Relaxed point defects in Se3As2Zn2Li8 (R-3m)

Each is one defect in a periodic cell, named by the atoms that it adds and removes. Nearby atoms may have rearranged, and its site needn't be the most stable one. Unless it was free, the lattice is the bulk crystal's, which may come from another functional.

One Se vacancy (As14Li56Se20Zn14), relaxed in r2SCAN+rVV10:
104
Lattice="8.3676 7.2466 0 -18.8271 -3.6233 0 8.3676 4.831 17.3358" pbc="T T T"
Se -12.552 0 0.009
Se -8.369 0.002 0.008
Se -4.185 -0.002 0.007
Se 0.001 0.008 0.015
Se -6.274 3.624 0.007
Se -2.086 3.62 0.015
Se 2.085 3.62 0.015
Li -14.647 -1.206 0.877
Li -10.459 -1.212 0.877
Li -8.369 2.419 0.877
Li -4.18 2.416 0.877
Li 0 2.416 0.875
Li 2.09 6.035 0.877
Li 6.28 6.042 0.877
Li -12.551 0 2.593
Li -8.37 -0.001 2.595
Li -4.181 -0.003 2.594
Li -6.274 3.626 2.594
Li -2.062 3.605 2.598
Li 2.061 3.606 2.599
Li 8.37 7.281 2.599
Se -14.658 -1.206 3.457
Se -10.454 -1.221 3.457
Se -8.372 2.429 3.457
Se -4.168 2.413 3.457
Se 2.083 6.026 3.457
Se 6.286 6.051 3.458
Li -10.456 1.209 4.319
Li -6.275 1.207 4.321
Li -2.06 1.224 4.315
Li 2.065 1.225 4.316
Li -4.184 4.828 4.32
Li -0.001 4.797 4.316
Li 4.182 4.833 4.319
Li -14.644 -1.21 6.026
Li -8.365 2.419 6.026
Li -4.177 2.412 6.026
Li 0.003 2.415 6.02
Li -2.087 6.036 6.026
Li 2.09 6.035 6.026
Li 6.278 6.041 6.026
As -10.456 1.207 6.985
As -6.272 1.207 6.983
As -2.083 1.21 6.974
As -4.182 4.83 6.985
As 0.002 4.825 6.974
As 4.187 4.832 6.984
As 10.458 8.457 6.974
Zn -12.548 0 7.762
Zn -8.364 -0.003 7.76
Zn -6.274 3.625 7.76
Zn -2.087 3.622 7.761
Zn 2.094 3.623 7.761
Zn 4.19 7.248 7.759
Zn 8.372 7.249 7.761
Zn -10.464 1.207 9.575
Zn -6.279 1.208 9.575
Zn -4.188 4.832 9.576
Zn -0.004 4.832 9.572
Zn 4.18 4.831 9.575
Zn 6.272 8.454 9.572
Zn 10.456 8.454 9.572
As -12.555 0 10.356
As -6.279 3.623 10.353
As -2.094 3.623 10.352
As 2.088 3.623 10.351
As -0.003 7.247 10.353
As 4.181 7.247 10.353
As 8.364 7.248 10.351
Li -8.37 2.417 11.311
Li -4.185 2.417 11.312
Li -0.003 2.417 11.312
Li -2.095 6.04 11.312
Li 2.089 6.039 11.311
Li 6.274 6.04 11.312
Li 12.548 9.663 11.312
Li -6.277 3.623 13.021
Li -2.093 3.624 13.021
Li 2.09 3.623 13.02
Li -0.001 7.247 13.021
Li 4.183 7.247 13.021
Li 8.366 7.247 13.02
Li 14.641 10.87 13.022
Se -8.369 2.416 13.888
Se -4.184 2.415 13.889
Se -2.094 6.04 13.889
Se 2.091 6.039 13.887
Se 6.275 6.039 13.889
Se 8.366 9.662 13.889
Se 12.549 9.662 13.889
Li -10.46 1.211 14.757
Li -4.185 4.831 14.757
Li -0.001 4.833 14.756
Li 4.182 4.831 14.756
Li 2.092 8.454 14.756
Li 6.277 8.453 14.757
Li 10.456 8.454 14.757
Li -8.367 2.416 16.476
Li -4.183 2.415 16.478
Li -2.092 6.041 16.478
Li 2.091 6.039 16.475
Li 6.275 6.039 16.476
Li 8.367 9.663 16.476
Li 12.549 9.661 16.478
